Relaxed surfaces of KNiP3O9 (R3)

Miller indices refer to the conventional cell with roughly a = 10.1 Å, c = 7.0 Å. A slab's termination, or an adsorbate's site, needn't be the most stable one. Unless it was free, the lattice is the bulk crystal's, which may come from another functional.

A (10-10) slab with OH added as an adsorbate (1 H, 3 K, 3 Ni, 28 O and 9 P atoms, net moment 5 μB), relaxed in r2SCAN+U with the first 11 atoms held:
44
Lattice="6.9673 0 0 0 10.1074 0 0 0 25.6275" pbc="T T F"
O 2.267 8.363 6.424
O 6.795 9.967 7.487
P 2.481 7.936 7.789
O 2.275 6.434 8.11
O 3.97 8.271 8.312
K 6.951 5.29 8.751
P 0.157 9.452 8.803
Ni 3.43 5.164 8.95
O 1.636 8.765 8.913
O 6.305 8.015 9.102
O 4.596 3.583 9.417
P 4.816 7.844 9.572
O 4.693 6.344 9.776
O 0.024 0.143 10.076
O 2.088 4.669 10.307
P 4.767 2.927 10.75
O 4.473 8.709 10.729
O 4.483 1.49 10.928
O 6.233 3.32 11.27
K 2.254 9.912 11.643
P 2.387 4.243 11.711
Ni 5.686 10.03 11.675
O 3.889 3.769 11.84
O 1.588 2.882 11.987
O 6.907 8.556 12.368
P 0.087 2.755 12.545
O 6.779 1.326 12.769
O 2.13 5.215 12.811
O 4.401 9.793 13.243
O 6.888 3.733 13.675
P 0.05 8.024 13.756
O 6.729 6.552 13.94
O 1.552 8.307 14.215
Ni 1.061 5.142 14.42
P 4.66 9.475 14.69
O 6.167 8.861 14.789
O 3.874 8.045 14.98
K 4.818 4.987 15.108
O 2.39 6.151 15.264
P 2.403 7.697 15.457
O 4.422 0.347 15.739
O 0.355 4.79 16.036
H 0.783 5.371 16.681
O 1.974 8.192 16.755

A (10-10) slab with OH added as an adsorbate (1 H, 3 K, 3 Ni, 28 O and 9 P atoms, net moment 5 μB), relaxed in r2SCAN+U with the first 11 atoms held:
44
Lattice="6.9673 0 0 0 10.1074 0 0 0 25.6275" pbc="T T F"
O 2.267 8.363 6.424
O 6.795 9.967 7.487
P 2.481 7.936 7.789
O 2.275 6.434 8.11
O 3.97 8.271 8.312
K 6.951 5.29 8.751
P 0.157 9.452 8.803
Ni 3.43 5.164 8.95
O 1.636 8.765 8.913
O 6.305 8.015 9.102
O 4.596 3.583 9.417
P 4.815 7.848 9.574
O 4.678 6.351 9.789
O 0.018 0.137 10.081
O 2.02 4.397 10.077
O 4.482 8.721 10.728
P 4.717 2.949 10.767
O 4.461 1.506 10.951
O 6.135 3.387 11.376
P 2.246 4.171 11.54
K 2.253 9.925 11.616
Ni 5.672 10.038 11.69
O 3.757 3.787 11.797
O 1.496 2.825 11.967
O 1.826 5.284 12.434
O 6.935 8.62 12.444
P 0.017 2.771 12.605
O 6.662 1.354 12.84
O 4.364 9.709 13.256
O 6.932 3.741 13.755
P 0.085 8.116 13.841
O 6.805 6.644 14.071
Ni 1.203 5.198 14.252
O 1.583 8.46 14.318
O 2.714 6.227 14.704
P 4.684 9.602 14.718
O 6.175 8.954 14.853
O 3.87 8.288 15.299
P 2.464 7.606 15.376
K 5.114 4.948 15.501
O 4.533 0.62 15.632
O 0.821 4.911 15.985
H 1.157 5.68 16.489
O 1.853 7.535 16.704

A (10-10) slab with O added as an adsorbate (3 K, 3 Ni, 28 O and 9 P atoms, net moment 4 μB), relaxed in r2SCAN+U with the first 11 atoms held:
43
Lattice="6.9673 0 0 0 10.1074 0 0 0 25.6275" pbc="T T F"
O 2.267 8.363 6.424
O 6.795 9.967 7.487
P 2.481 7.936 7.789
O 2.275 6.434 8.11
O 3.97 8.271 8.312
K 6.951 5.29 8.751
P 0.157 9.452 8.803
Ni 3.43 5.164 8.95
O 1.636 8.765 8.913
O 6.305 8.015 9.102
O 4.596 3.583 9.417
P 4.815 7.849 9.574
O 4.685 6.35 9.788
O 0.024 0.135 10.083
O 2.077 4.587 10.248
O 4.473 8.724 10.725
P 4.766 2.937 10.754
O 4.485 1.501 10.946
O 6.232 3.337 11.269
P 2.384 4.279 11.682
K 2.239 9.915 11.664
Ni 5.683 10.033 11.688
O 3.884 3.792 11.835
O 1.578 2.945 12.058
O 6.855 8.501 12.394
P 0.066 2.798 12.569
O 2.141 5.35 12.688
O 6.769 1.367 12.797
O 4.392 9.766 13.242
O 6.811 3.812 13.666
P 0.035 8.017 13.793
O 6.771 6.525 14.033
O 1.517 8.362 14.237
Ni 1.095 5.159 14.37
P 4.617 9.447 14.694
K 4.544 5.044 14.764
O 6.117 8.809 14.818
O 2.079 3.826 15.022
O 3.821 8.015 14.965
O 2.182 6.24 15.45
P 2.346 7.779 15.515
O 4.382 0.317 15.74
O 2.001 8.409 16.776

A (10-10) slab with O2H added as an adsorbate (1 H, 3 K, 3 Ni, 29 O and 9 P atoms, net moment 5 μB), relaxed in r2SCAN+U with the first 11 atoms held:
45
Lattice="6.9673 0 0 0 10.1074 0 0 0 25.6275" pbc="T T F"
O 2.267 8.363 6.424
O 6.795 9.967 7.487
P 2.481 7.936 7.789
O 2.275 6.434 8.11
O 3.97 8.271 8.312
K 6.951 5.29 8.751
P 0.157 9.452 8.803
Ni 3.43 5.164 8.95
O 1.636 8.765 8.913
O 6.305 8.015 9.102
O 4.596 3.583 9.417
P 4.814 7.849 9.576
O 4.678 6.354 9.793
O 0.02 0.132 10.084
O 2.037 4.446 10.12
O 4.483 8.725 10.732
P 4.729 2.95 10.766
O 4.47 1.503 10.937
O 6.164 3.367 11.346
P 2.286 4.213 11.582
K 2.234 9.94 11.582
Ni 5.663 10.063 11.674
O 3.794 3.777 11.806
O 1.521 2.859 11.984
O 1.932 5.307 12.511
O 6.873 8.638 12.515
P 0.036 2.773 12.593
O 6.706 1.339 12.804
O 4.313 9.814 13.28
O 6.906 3.708 13.757
P 0.036 8.212 13.932
Ni 1.158 5.307 14.337
O 6.816 6.776 14.295
O 1.53 8.668 14.399
P 4.681 9.822 14.726
O 2.754 6.469 14.849
O 6.11 9.095 14.91
P 2.479 7.832 15.383
O 4.669 0.948 15.525
O 3.74 8.731 15.51
K 5.345 3.374 15.918
O 0.709 4.736 16.176
O 1.822 7.81 16.77
H 1.371 6.875 16.947
O 0.731 5.576 17.193

A (10-10) slab with O2H added as an adsorbate (1 H, 3 K, 3 Ni, 29 O and 9 P atoms, net moment 7 μB), relaxed in r2SCAN+U with the first 11 atoms held:
45
Lattice="6.9673 0 0 0 10.1074 0 0 0 25.6275" pbc="T T F"
O 2.267 8.363 6.424
O 6.795 9.967 7.487
P 2.481 7.936 7.789
O 2.275 6.434 8.11
O 3.97 8.271 8.312
K 6.951 5.29 8.751
P 0.157 9.452 8.803
Ni 3.43 5.164 8.95
O 1.636 8.765 8.913
O 6.305 8.015 9.102
O 4.596 3.583 9.417
P 4.816 7.845 9.575
O 4.693 6.344 9.78
O 0.026 0.135 10.08
O 2.101 4.681 10.328
P 4.782 2.909 10.736
O 4.481 8.703 10.74
O 4.492 1.474 10.905
O 6.251 3.302 11.233
P 2.414 4.249 11.728
K 2.25 9.919 11.66
Ni 5.694 10.036 11.692
O 3.914 3.748 11.841
O 1.597 2.904 12.01
P 0.082 2.773 12.542
O 6.91 8.592 12.455
O 6.796 1.341 12.772
O 2.223 5.219 12.843
O 4.393 9.853 13.249
O 6.84 3.778 13.631
P 0.065 8.162 13.879
O 6.708 6.707 14.157
O 1.559 8.448 14.318
K 4.563 5.319 14.373
Ni 1.017 5.26 14.453
P 4.642 9.608 14.713
O 6.173 9.057 14.853
O 3.892 8.184 15.052
O 2.367 6.308 15.402
P 2.421 7.827 15.582
O 4.392 0.537 15.706
O 0.075 4.625 16.171
O 0.726 3.559 16.604
O 2.031 8.423 16.847
H 0.155 3.169 17.297

A (10-10) slab (3 K, 3 Ni, 27 O and 9 P atoms, net moment 6 μB), relaxed in r2SCAN+U with the first 11 atoms held:
42
Lattice="6.9673 0 0 0 10.1074 0 0 0 25.6275" pbc="T T F"
O 2.267 8.363 6.424
O 6.795 9.967 7.487
P 2.481 7.936 7.789
O 2.275 6.434 8.11
O 3.97 8.271 8.312
K 6.951 5.29 8.751
P 0.157 9.452 8.803
Ni 3.43 5.164 8.95
O 1.636 8.765 8.913
O 6.305 8.015 9.102
O 4.596 3.583 9.417
P 4.815 7.846 9.574
O 4.692 6.344 9.779
O 0.022 0.133 10.082
O 2.089 4.621 10.295
P 4.783 2.911 10.736
O 4.47 8.706 10.732
O 4.502 1.473 10.893
O 6.237 3.327 11.267
P 2.408 4.232 11.706
K 2.213 9.893 11.654
Ni 5.66 10.045 11.694
O 3.898 3.729 11.838
O 1.574 2.914 12.049
O 6.849 8.606 12.467
P 0.056 2.795 12.581
O 6.745 1.369 12.812
O 2.24 5.251 12.782
O 4.324 9.817 13.222
O 6.836 3.807 13.676
P 6.932 8.173 13.892
O 6.601 6.704 14.138
Ni 0.993 5.352 14.275
O 1.453 8.446 14.346
K 4.522 5.207 14.681
P 4.524 9.585 14.697
O 6.06 9.04 14.866
O 3.787 8.147 15.03
O 2.23 6.29 15.397
P 2.324 7.813 15.596
O 4.228 0.515 15.671
O 1.966 8.388 16.875

A (10-10) slab with OH added as an adsorbate (1 H, 3 K, 3 Ni, 28 O and 9 P atoms, net moment 7 μB), relaxed in r2SCAN+U with the first 13 atoms held:
44
Lattice="6.9673 0 0 0 10.1074 0 0 0 25.6275" pbc="T T F"
O 2.022 8.543 6.424
O 4.51 0.342 7.275
P 2.411 7.828 7.622
O 2.27 6.293 7.664
O 3.901 8.09 8.171
O 6.232 8.906 8.339
K 4.588 5.267 8.437
P 4.723 9.528 8.377
Ni 1.031 5.29 8.748
O 1.596 8.34 8.962
O 6.706 6.625 9.186
P 0.096 8.096 9.398
O 6.9 3.747 9.485
O 4.461 9.886 9.828
O 2.424 5.095 10.098
O 6.874 1.307 10.311
P 0.176 2.734 10.56
O 6.923 8.588 10.795
O 1.718 2.855 11.045
O 4.078 3.673 11.177
P 2.585 4.174 11.261
Ni 5.716 10.076 11.44
K 2.334 9.886 11.47
O 6.394 3.25 11.885
O 4.573 1.501 12.314
P 4.914 2.939 12.388
O 2.29 4.713 12.626
O 4.608 8.735 12.63
O 0.068 0.3 12.946
O 4.706 3.739 13.63
O 5.009 6.537 13.921
P 4.942 8.078 13.92
Ni 3.492 5.387 13.956
O 2.271 6.938 14.033
O 1.718 9.338 14.386
P 0.209 9.946 14.363
O 6.331 8.516 14.507
P 2.363 8.055 15.071
O 3.922 8.498 15.079
O 6.903 0.71 15.497
O 3.002 4.671 15.527
K 0.319 5.62 15.482
H 3.409 3.795 15.613
O 1.833 7.755 16.402

A (10-10) slab with OH added as an adsorbate (1 H, 3 K, 3 Ni, 28 O and 9 P atoms, net moment 5 μB), relaxed in r2SCAN+U with the first 13 atoms held:
44
Lattice="6.9673 0 0 0 10.1074 0 0 0 25.6275" pbc="T T F"
O 2.022 8.543 6.424
O 4.51 0.342 7.275
P 2.411 7.828 7.622
O 2.27 6.293 7.664
O 3.901 8.09 8.171
O 6.232 8.906 8.339
K 4.588 5.267 8.437
P 4.723 9.528 8.377
Ni 1.031 5.29 8.748
O 1.596 8.34 8.962
O 6.706 6.625 9.186
P 0.096 8.096 9.398
O 6.9 3.747 9.485
O 4.474 9.904 9.824
O 2.422 5.131 10.095
O 6.887 1.347 10.411
P 0.165 2.784 10.612
O 6.929 8.584 10.793
O 1.673 2.957 11.148
O 4.016 3.736 11.281
P 2.535 4.297 11.327
K 2.339 9.906 11.437
Ni 5.725 10.055 11.46
O 6.336 3.329 11.92
O 4.58 1.51 12.314
P 4.865 2.955 12.414
O 4.544 8.701 12.494
O 2.229 4.919 12.641
O 0.12 0.113 12.974
O 4.745 6.37 13.554
O 4.668 3.669 13.727
P 4.878 7.884 13.692
Ni 3.457 5.132 14.22
O 6.355 8.097 14.181
O 1.721 8.817 14.222
P 0.251 9.52 14.298
K 0.132 5.003 14.679
O 4.021 8.351 14.947
O 2.344 6.479 14.952
H 2.92 3.09 15.161
O 2.526 3.967 15.256
P 2.512 7.961 15.339
O 6.933 0.096 15.548
O 2.174 8.298 16.712

A (10-10) slab (3 K, 3 Ni, 27 O and 9 P atoms, net moment 6 μB), relaxed in r2SCAN+U with the first 13 atoms held:
42
Lattice="6.9673 0 0 0 10.1074 0 0 0 25.6275" pbc="T T F"
O 2.022 8.543 6.424
O 4.51 0.342 7.275
P 2.411 7.828 7.622
O 2.27 6.293 7.664
O 3.901 8.09 8.171
O 6.232 8.906 8.339
K 4.588 5.267 8.437
P 4.723 9.528 8.377
Ni 1.031 5.29 8.748
O 1.596 8.34 8.962
O 6.706 6.625 9.186
P 0.096 8.096 9.398
O 6.9 3.747 9.485
O 4.471 9.884 9.831
O 2.453 5.039 10.039
O 6.852 1.315 10.323
P 0.157 2.742 10.572
O 6.93 8.587 10.796
O 1.689 2.856 11.073
O 4.051 3.626 11.194
P 2.569 4.174 11.25
K 2.362 9.915 11.429
Ni 5.739 10.076 11.455
O 6.366 3.261 11.894
O 4.596 1.472 12.35
P 4.895 2.92 12.403
O 2.272 4.787 12.575
O 4.638 8.761 12.669
O 0.141 0.278 12.952
O 4.657 3.708 13.651
Ni 3.603 5.37 13.847
O 5.115 6.57 13.933
P 5.005 8.09 13.94
O 1.779 9.076 14.225
P 0.368 9.894 14.347
O 2.336 6.648 14.569
O 6.364 8.564 14.571
O 3.984 8.473 15.122
P 2.444 8.021 15.228
O 0.307 0.658 15.509
K 0.06 6.072 15.898
O 1.9 8.074 16.588

A (10-10) slab with O added as an adsorbate (3 K, 3 Ni, 28 O and 9 P atoms, net moment 4 μB), relaxed in r2SCAN+U with the first 13 atoms held:
43
Lattice="6.9673 0 0 0 10.1074 0 0 0 25.6275" pbc="T T F"
O 2.022 8.543 6.424
O 4.51 0.342 7.275
P 2.411 7.828 7.622
O 2.27 6.293 7.664
O 3.901 8.09 8.171
O 6.232 8.906 8.339
K 4.588 5.267 8.437
P 4.723 9.528 8.377
Ni 1.031 5.29 8.748
O 1.596 8.34 8.962
O 6.706 6.625 9.186
P 0.096 8.096 9.398
O 6.9 3.747 9.485
O 4.468 9.904 9.822
O 2.431 5.095 10.08
O 6.858 1.332 10.372
P 0.167 2.762 10.589
O 6.927 8.59 10.792
O 1.692 2.893 11.09
O 4.03 3.712 11.263
P 2.537 4.242 11.303
K 2.338 9.928 11.452
Ni 5.725 10.068 11.46
O 6.359 3.307 11.906
O 4.585 1.517 12.342
P 4.885 2.962 12.415
O 4.557 8.718 12.512
O 2.197 4.831 12.622
O 0.115 0.161 12.972
O 4.828 6.386 13.554
O 4.716 3.721 13.705
P 4.909 7.907 13.708
Ni 3.523 5.17 14.213
O 6.369 8.168 14.218
O 1.74 8.918 14.237
P 0.257 9.596 14.309
O 2.297 6.54 14.597
K 0.125 4.99 14.67
O 4.02 8.322 14.959
P 2.488 7.93 15.265
O 2.805 4.318 15.45
O 6.949 0.191 15.55
O 2.12 8.071 16.659

A (10-10) slab with O added as an adsorbate (3 K, 3 Ni, 28 O and 9 P atoms, net moment 6 μB), relaxed in r2SCAN+U with the first 13 atoms held:
43
Lattice="6.9673 0 0 0 10.1074 0 0 0 25.6275" pbc="T T F"
O 2.022 8.543 6.424
O 4.51 0.342 7.275
P 2.411 7.828 7.622
O 2.27 6.293 7.664
O 3.901 8.09 8.171
O 6.232 8.906 8.339
K 4.588 5.267 8.437
P 4.723 9.528 8.377
Ni 1.031 5.29 8.748
O 1.596 8.34 8.962
O 6.706 6.625 9.186
P 0.096 8.096 9.398
O 6.9 3.747 9.485
O 4.473 9.904 9.823
O 2.412 5.137 10.111
O 6.883 1.341 10.397
P 0.167 2.776 10.603
O 6.928 8.584 10.794
O 1.683 2.935 11.122
O 4.027 3.732 11.265
P 2.539 4.275 11.322
K 2.336 9.927 11.438
Ni 5.729 10.06 11.457
O 6.348 3.323 11.916
O 4.586 1.514 12.311
P 4.872 2.958 12.411
O 4.541 8.721 12.493
O 2.23 4.855 12.656
O 0.125 0.117 12.979
O 4.763 6.366 13.486
O 4.683 3.688 13.715
P 4.89 7.878 13.667
Ni 3.485 5.153 14.201
O 6.364 8.087 14.159
O 1.734 8.83 14.228
P 0.252 9.516 14.299
K 0.127 4.934 14.615
O 2.318 6.468 14.841
O 4.032 8.3 14.939
O 2.658 4.102 15.308
P 2.514 7.934 15.316
O 6.92 0.07 15.555
O 2.184 8.211 16.7

A (10-10) slab with O2H added as an adsorbate (1 H, 3 K, 3 Ni, 29 O and 9 P atoms, net moment 5 μB), relaxed in r2SCAN+U with the first 13 atoms held:
45
Lattice="6.9673 0 0 0 10.1074 0 0 0 25.6275" pbc="T T F"
O 2.022 8.543 6.424
O 4.51 0.342 7.275
P 2.411 7.828 7.622
O 2.27 6.293 7.664
O 3.901 8.09 8.171
O 6.232 8.906 8.339
K 4.588 5.267 8.437
P 4.723 9.528 8.377
Ni 1.031 5.29 8.748
O 1.596 8.34 8.962
O 6.706 6.625 9.186
P 0.096 8.096 9.398
O 6.9 3.747 9.485
O 4.467 9.891 9.825
O 2.391 5.141 10.146
O 6.879 1.317 10.326
P 0.178 2.743 10.567
O 6.926 8.581 10.796
O 1.703 2.886 11.076
O 4.048 3.719 11.218
P 2.549 4.223 11.311
Ni 5.728 10.07 11.45
K 2.348 9.886 11.459
O 6.372 3.273 11.889
O 4.56 1.5 12.267
P 4.887 2.934 12.376
O 4.574 8.818 12.614
O 2.254 4.738 12.681
O 0.118 0.274 12.933
O 4.701 3.673 13.664
O 5.014 6.56 13.712
P 4.929 8.072 13.854
Ni 3.568 5.308 14.096
O 1.707 9.057 14.256
P 0.288 9.846 14.328
K 0.098 5.07 14.408
O 6.302 8.513 14.473
O 2.222 6.629 14.612
O 3.934 8.411 15.043
P 2.383 8 15.274
O 0.154 0.629 15.475
O 4.322 4.923 15.975
O 3.592 3.924 16.454
O 1.98 8.16 16.662
H 4.223 3.338 16.924

A (10-10) slab with O2H added as an adsorbate (1 H, 3 K, 3 Ni, 29 O and 9 P atoms, net moment 7 μB), relaxed in r2SCAN+U with the first 13 atoms held:
45
Lattice="6.9673 0 0 0 10.1074 0 0 0 25.6275" pbc="T T F"
O 2.022 8.543 6.424
O 4.51 0.342 7.275
P 2.411 7.828 7.622
O 2.27 6.293 7.664
O 3.901 8.09 8.171
O 6.232 8.906 8.339
K 4.588 5.267 8.437
P 4.723 9.528 8.377
Ni 1.031 5.29 8.748
O 1.596 8.34 8.962
O 6.706 6.625 9.186
P 0.096 8.096 9.398
O 6.9 3.747 9.485
O 4.464 9.889 9.825
O 2.385 5.125 10.153
O 6.862 1.306 10.296
P 0.181 2.726 10.549
O 6.925 8.584 10.795
O 1.717 2.845 11.036
O 4.061 3.702 11.195
P 2.555 4.182 11.297
Ni 5.724 10.077 11.449
K 2.353 9.882 11.474
O 6.394 3.256 11.877
O 4.563 1.511 12.299
P 4.906 2.945 12.375
O 4.603 8.806 12.635
O 2.256 4.662 12.68
O 0.106 0.332 12.919
O 4.743 3.738 13.63
O 5.088 6.609 13.852
P 4.957 8.125 13.914
Ni 3.582 5.377 14.029
O 1.71 9.181 14.269
P 0.286 9.96 14.333
K 0.148 5.014 14.404
O 2.221 6.745 14.377
O 6.297 8.641 14.544
O 3.913 8.471 15.065
P 2.358 8.035 15.19
O 0.177 0.783 15.451
O 3.676 4.936 15.947
O 4.86 4.509 16.387
O 1.908 8.034 16.576
H 4.674 4.188 17.292

A (10-10) slab with O2H added as an adsorbate (1 H, 3 K, 3 Ni, 29 O and 9 P atoms, net moment 7 μB), relaxed in r2SCAN+U with the first 13 atoms held:
45
Lattice="6.9673 0 0 0 10.1074 0 0 0 25.6275" pbc="T T F"
O 2.022 8.543 6.424
O 4.51 0.342 7.275
P 2.411 7.828 7.622
O 2.27 6.293 7.664
O 3.901 8.09 8.171
O 6.232 8.906 8.339
K 4.588 5.267 8.437
P 4.723 9.528 8.377
Ni 1.031 5.29 8.748
O 1.596 8.34 8.962
O 6.706 6.625 9.186
P 0.096 8.096 9.398
O 6.9 3.747 9.485
O 4.463 9.889 9.825
O 2.392 5.122 10.144
O 6.862 1.308 10.305
P 0.178 2.729 10.553
O 6.925 8.584 10.795
O 1.716 2.849 11.039
O 4.061 3.7 11.199
P 2.558 4.184 11.294
K 2.349 9.889 11.47
Ni 5.721 10.072 11.453
O 6.392 3.262 11.882
O 4.564 1.51 12.298
P 4.904 2.943 12.381
O 4.589 8.814 12.636
O 2.258 4.676 12.673
O 0.103 0.325 12.922
O 4.736 3.73 13.639
O 5.076 6.608 13.828
P 4.945 8.121 13.908
Ni 3.582 5.366 14.045
K 0.14 5.034 14.337
O 1.701 9.154 14.259
P 0.284 9.945 14.332
O 2.213 6.721 14.41
O 6.286 8.633 14.539
O 3.907 8.458 15.066
P 2.352 8.025 15.2
O 0.188 0.763 15.455
O 3.754 5.017 15.989
O 4.978 4.701 16.408
O 1.905 8.046 16.586
H 4.85 4.463 17.349

A (10-10) slab (3 K, 3 Ni, 27 O and 9 P atoms, net moment 6 μB), relaxed in r2SCAN+U with the first 13 atoms held:
42
Lattice="6.9673 0 0 0 10.1074 0 0 0 25.6275" pbc="T T F"
O 2.022 8.543 6.424
O 4.51 0.342 7.275
P 2.411 7.828 7.622
O 2.27 6.293 7.664
O 3.901 8.09 8.171
O 6.232 8.906 8.339
K 4.588 5.267 8.437
P 4.723 9.528 8.377
Ni 1.031 5.29 8.748
O 1.596 8.34 8.962
O 6.706 6.625 9.186
P 0.096 8.096 9.398
O 6.9 3.747 9.485
O 4.467 9.887 9.828
O 2.408 5.11 10.123
O 6.857 1.315 10.317
P 0.173 2.737 10.562
O 6.924 8.579 10.795
O 1.707 2.862 11.06
O 4.057 3.695 11.214
P 2.557 4.192 11.29
K 2.364 9.865 11.465
Ni 5.728 10.069 11.461
O 6.389 3.275 11.89
O 4.582 1.518 12.342
P 4.909 2.955 12.399
O 2.255 4.721 12.657
O 4.605 8.804 12.66
O 0.136 0.276 12.901
O 4.737 3.766 13.65
Ni 3.624 5.419 13.892
O 5.121 6.622 13.874
P 4.96 8.146 13.951
O 1.69 8.969 14.167
P 0.363 9.906 14.309
O 2.297 6.584 14.64
O 6.265 8.693 14.611
K 0.167 4.929 14.65
O 3.904 8.459 15.09
P 2.364 7.989 15.259
O 0.417 0.761 15.401
O 1.866 8.158 16.611

A (10-10) slab (4 K, 4 Ni, 36 O and 12 P atoms, net moment 8 μB), relaxed in r2SCAN+rVV10 with the first 24 atoms held:
56
Lattice="6.9077 0 0 0 10.0431 0 0 0 28.4871" pbc="T T F"
O 6.901 8.509 12.01
O 1.68 2.972 12.283
O 3.982 3.827 12.462
P 2.476 4.363 12.524
K 2.28 0 12.619
Ni 5.68 0 12.619
O 6.285 3.244 13.113
O 4.45 1.495 13.289
P 4.778 2.922 13.545
O 4.45 8.715 13.578
O 2.148 4.855 13.888
O 6.901 0.239 14.252
O 4.598 6.316 14.494
P 4.778 7.78 14.686
O 4.598 3.487 14.909
O 6.285 7.993 15.182
O 1.68 8.848 15.361
P 0.173 9.384 15.423
Ni 3.378 5.022 15.518
K 6.885 5.022 15.518
O 3.982 8.266 16.012
O 2.148 6.517 16.189
P 2.476 7.944 16.445
O 2.148 3.693 16.478
O 1.966 8.533 7.603
O 4.386 0.479 8.647
O 2.234 6.276 8.83
P 2.374 7.808 8.788
O 3.875 8.063 9.31
K 4.545 5.182 9.636
O 6.164 8.949 9.572
P 4.628 9.497 9.648
Ni 1.037 5.29 9.953
O 1.586 8.324 10.147
O 6.628 6.619 10.319
P 0.088 8.075 10.58
O 6.83 3.787 10.673
O 4.376 9.755 11.111
O 2.358 5.259 11.339
O 6.852 1.347 11.54
P 0.166 2.79 11.775
O 6.72 9.846 16.8
O 4.705 5.247 17.038
O 2.478 1.354 17.453
P 2.531 2.864 17.658
O 2.252 8.585 17.786
Ni 1.149 0.182 18.138
O 4.004 3.092 18.146
O 6.311 3.801 18.264
P 4.848 4.508 18.345
K 4.624 0.128 18.478
O 1.688 3.254 18.935
O 6.885 1.432 18.979
P 0.17 2.907 19.384
O 4.542 5.155 19.608
O 6.803 3.281 20.754

A (10-10) slab (6 K, 6 Ni, 54 O and 18 P atoms, net moment 12 μB), relaxed in r2SCAN+rVV10 with the first 29 atoms held:
84
Lattice="6.9077 0 0 0 10.0431 0 0 0 34.2855" pbc="T T F"
O 6.901 0.239 14.252
O 4.598 6.316 14.494
P 4.778 7.78 14.686
O 4.598 3.487 14.909
O 6.285 7.993 15.182
O 1.68 8.848 15.361
P 0.173 9.384 15.423
Ni 3.378 5.022 15.518
K 6.885 5.022 15.518
O 3.982 8.266 16.012
O 2.148 6.517 16.189
P 2.476 7.944 16.445
O 2.148 3.693 16.478
O 6.753 9.876 16.787
O 4.598 5.261 17.151
O 2.296 1.295 17.393
P 2.476 2.758 17.585
O 2.296 8.509 17.808
O 3.982 2.972 18.081
O 6.285 3.827 18.26
P 4.778 4.363 18.323
Ni 1.075 0 18.417
K 4.583 0 18.417
O 1.68 3.244 18.911
O 6.753 1.495 19.088
P 0.173 2.922 19.344
O 6.753 8.715 19.377
O 4.45 4.855 19.686
O 2.296 0.239 20.05
O 1.935 8.475 7.503
O 4.287 0.539 8.622
P 2.337 7.813 8.726
O 2.221 6.285 8.841
O 3.826 8.104 9.252
O 6.097 9.001 9.476
K 4.523 5.169 9.601
P 4.559 9.539 9.597
Ni 1.037 5.327 9.996
O 1.526 8.386 10.049
O 6.592 6.663 10.225
P 0.028 8.127 10.475
O 6.825 3.814 10.652
O 4.325 9.769 11.069
O 2.365 5.242 11.381
O 6.806 1.372 11.511
P 0.15 2.809 11.748
O 6.825 8.569 11.899
O 1.665 2.965 12.258
O 3.977 3.791 12.466
P 2.489 4.321 12.554
K 2.224 9.97 12.576
Ni 5.632 10.032 12.573
O 6.275 3.293 13.077
O 4.47 1.48 13.316
P 4.791 2.905 13.556
O 4.443 8.716 13.587
O 2.14 4.821 13.905
O 6.857 6.297 20.232
P 0.172 7.744 20.448
O 6.894 3.48 20.706
O 1.704 7.933 20.904
O 4.015 8.81 21.075
P 2.497 9.303 21.149
K 2.348 4.896 21.386
Ni 5.713 5.017 21.365
O 6.331 8.263 21.794
O 4.48 6.558 22.117
P 4.825 7.994 22.239
O 4.577 3.754 22.499
O 2.189 9.74 22.554
O 0.135 5.366 22.801
O 4.638 8.749 23.522
O 5.059 1.532 23.661
Ni 3.555 0.374 23.751
P 4.944 3.056 23.768
O 1.746 4.015 24.064
P 0.355 4.844 24.198
O 6.295 3.529 24.385
K 0.146 9.897 24.447
O 2.258 1.583 24.483
O 3.935 3.388 24.939
P 2.382 2.972 25.127
O 0.29 5.758 25.327
O 1.908 3.142 26.487
